Relaxed structures: Fm-3m BaF2(110) on P42/nmc HfO2(100)

2 cells of BaF2(110) on 3 of HfO2(100), with [001] along [011]; the film is strained by +2.5% and +0.3% in the plane and −1.1% along its normal. The learned potential PET-MAD placed the film on the substrate, for up to three pairs of terminations. DFT then relaxed up to 6 Å on each side of the interface, with the rest of the substrate held and the rest of the film rigid, and the same atoms of each slab alone.

The interface (18 Ba, 36 F, 33 Hf and 66 O atoms), relaxed in r2SCAN+rVV10:
153
Lattice="3.5642 5.1523 0 -7.1284 5.1523 0 0 0 51.2" pbc="T T F"
O -5.347 6.063 6.727
O -1.782 6.063 6.727
O 1.782 6.063 6.727
O -1.783 3.343 6.792
O 1.781 3.343 6.792
O -1.783 8.495 6.792
Hf -0.001 2.046 7.067
Hf -3.565 7.199 7.067
Hf -0.001 7.199 7.067
Hf -5.346 4.676 8.332
Hf -1.782 4.676 8.332
Hf 1.782 4.676 8.332
O 0.001 0.693 8.579
O -3.565 3.313 8.626
O -0.001 3.313 8.626
O -3.563 5.846 8.579
O 0.001 5.846 8.579
O -3.565 8.465 8.626
O -5.348 4.135 10.392
O -1.784 4.135 10.392
O 1.78 4.135 10.392
O -1.782 1.568 10.548
O -5.346 6.72 10.548
O -1.782 6.72 10.548
Hf 0.002 2.522 10.558
Hf -3.562 7.675 10.558
Hf 0.002 7.675 10.558
O 0 1.038 12.232
O -3.564 3.615 12.232
O 0 3.614 12.232
Hf -5.346 5.152 12.232
Hf -1.782 5.152 12.232
Hf 1.782 5.152 12.232
O -3.564 6.191 12.232
O 0 6.191 12.232
O -3.564 8.767 12.232
O -1.782 1.538 14.014
Hf -3.564 2.576 14.014
Hf 0 2.576 14.014
O -5.346 4.114 14.014
O -1.782 4.114 14.014
O 1.782 4.114 14.014
O -5.346 6.69 14.014
O -1.782 6.69 14.014
Hf -3.564 7.728 14.014
O 0 1.038 15.796
O -3.564 3.615 15.796
O 0 3.614 15.796
Hf -5.346 5.152 15.796
Hf -1.782 5.152 15.796
Hf 1.782 5.152 15.796
O -3.564 6.191 15.796
O 0 6.191 15.796
O -3.564 8.767 15.796
O -1.782 1.538 17.578
Hf -3.564 2.576 17.578
Hf 0 2.576 17.578
O -5.346 4.114 17.578
O -1.782 4.114 17.578
O 1.782 4.114 17.578
O -5.346 6.69 17.578
O -1.782 6.69 17.578
Hf -3.564 7.728 17.578
O 0 1.038 19.36
O -3.564 3.615 19.36
O 0 3.614 19.36
Hf -5.346 5.152 19.36
Hf -1.782 5.152 19.36
Hf 1.782 5.152 19.36
O -3.564 6.191 19.36
O 0 6.191 19.36
O -3.564 8.767 19.36
O -1.772 1.569 21.032
Hf -0.001 7.651 21.02
Hf 0.003 2.534 21.073
O -5.341 6.721 21.089
O -1.795 6.709 21.064
Hf -3.561 7.698 21.061
O -5.403 4.142 21.18
O -1.75 4.13 21.185
O 1.803 4.132 21.193
O -3.597 3.41 22.865
O 0.025 5.934 22.881
O -0.029 0.784 23.017
O 0.019 3.412 22.996
O -3.566 5.897 23.04
O -3.544 8.519 23.005
Hf -5.372 4.769 23.213
Hf -1.789 4.778 23.184
Hf 1.81 4.755 23.193
Hf 0.03 7.287 24.374
Hf 0.003 2.188 24.62
Hf -3.602 7.244 24.603
O -1.881 3.463 24.735
O 1.827 3.503 24.826
O 1.738 6.145 24.84
O -5.388 6.162 24.797
O -1.711 6.176 24.821
O -1.691 8.634 24.844
F -0.068 2.247 26.68
F -3.69 7.344 26.722
Ba 2.414 4.88 27.159
Ba -1.244 7.736 27.447
F 0.126 5.678 27.74
F -2.635 9.447 28.515
F -0.394 1.359 29.347
F 1.58 3.679 29.336
F -3.597 3.83 29.29
Ba -1.016 3.858 29.306
Ba -4.796 6.349 29.32
F -2.153 6.36 29.375
F -0.213 5.145 31.43
Ba 2.469 5.112 31.428
F -2.004 2.558 31.479
F -5.547 5.103 31.48
F -3.817 7.679 31.459
Ba -1.121 7.707 31.464
F -0.22 1.278 33.611
Ba -1.107 3.838 33.611
F 1.568 3.824 33.612
F -3.784 3.854 33.611
Ba -4.671 6.414 33.611
F -1.996 6.401 33.612
F -1.996 2.536 35.764
F -5.56 5.112 35.764
F -0.22 5.142 35.763
Ba 2.457 5.126 35.763
F -3.784 7.718 35.763
Ba -1.107 7.702 35.763
F -0.22 1.278 37.916
Ba -1.107 3.838 37.915
F 1.568 3.824 37.916
F -3.784 3.854 37.916
Ba -4.671 6.414 37.915
F -1.996 6.401 37.916
F -1.991 2.542 40.089
F -5.556 5.118 40.089
F -0.222 5.14 40.089
Ba 2.456 5.126 40.054
F -3.786 7.716 40.089
Ba -1.108 7.702 40.054
F -0.222 1.269 42.225
F -3.786 3.845 42.225
F 1.573 3.835 42.227
F -1.992 6.411 42.227
Ba -1.107 3.837 42.316
Ba -4.672 6.414 42.316
F -2.059 2.424 44.33
F -5.624 5 44.33
Ba 2.457 5.125 44.251
F -0.157 5.244 44.342
Ba -1.107 7.701 44.251
F -3.721 7.821 44.342

The strained slab of Fm-3m BaF2(110) alone (18 Ba and 36 F atoms), relaxed in r2SCAN+rVV10:
54
Lattice="3.5642 5.1523 0 -7.1284 5.1523 0 0 0 30.24" pbc="T T F"
F -0.151 5.226 6.542
F -3.715 7.802 6.542
F -2.054 2.405 6.554
F -5.618 4.981 6.554
Ba 2.463 5.106 6.631
Ba -1.101 7.683 6.631
Ba -1.101 3.819 8.568
Ba -4.665 6.395 8.568
F -0.215 1.25 8.658
F -3.78 3.826 8.658
F 1.579 3.816 8.656
F -1.985 6.392 8.656
F -1.986 2.522 10.795
F -5.55 5.099 10.795
F -0.217 5.12 10.795
Ba 2.463 5.106 10.828
F -3.781 7.696 10.795
Ba -1.101 7.682 10.828
F -0.214 1.258 12.967
F -3.778 3.835 12.967
Ba -1.101 3.818 12.967
F 1.575 3.805 12.968
Ba -4.665 6.394 12.967
F -1.99 6.381 12.968
F -1.99 2.517 15.12
F -5.554 5.093 15.12
F -0.214 5.123 15.12
Ba 2.463 5.106 15.119
F -3.778 7.699 15.12
Ba -1.101 7.683 15.119
F -0.214 1.258 17.272
F -3.778 3.835 17.272
Ba -1.101 3.818 17.272
F 1.575 3.805 17.272
Ba -4.665 6.394 17.272
F -1.99 6.381 17.272
F -1.985 2.522 19.445
F -5.549 5.098 19.445
F -0.216 5.12 19.445
Ba 2.462 5.107 19.41
F -3.78 7.697 19.445
Ba -1.102 7.683 19.41
F -0.215 1.249 21.581
F -3.78 3.825 21.581
F 1.579 3.815 21.584
F -1.986 6.391 21.584
Ba -1.101 3.818 21.672
Ba -4.665 6.394 21.672
Ba 2.463 5.105 23.607
Ba -1.101 7.681 23.607
F -2.053 2.404 23.686
F -5.617 4.98 23.686
F -0.151 5.225 23.698
F -3.715 7.801 23.698
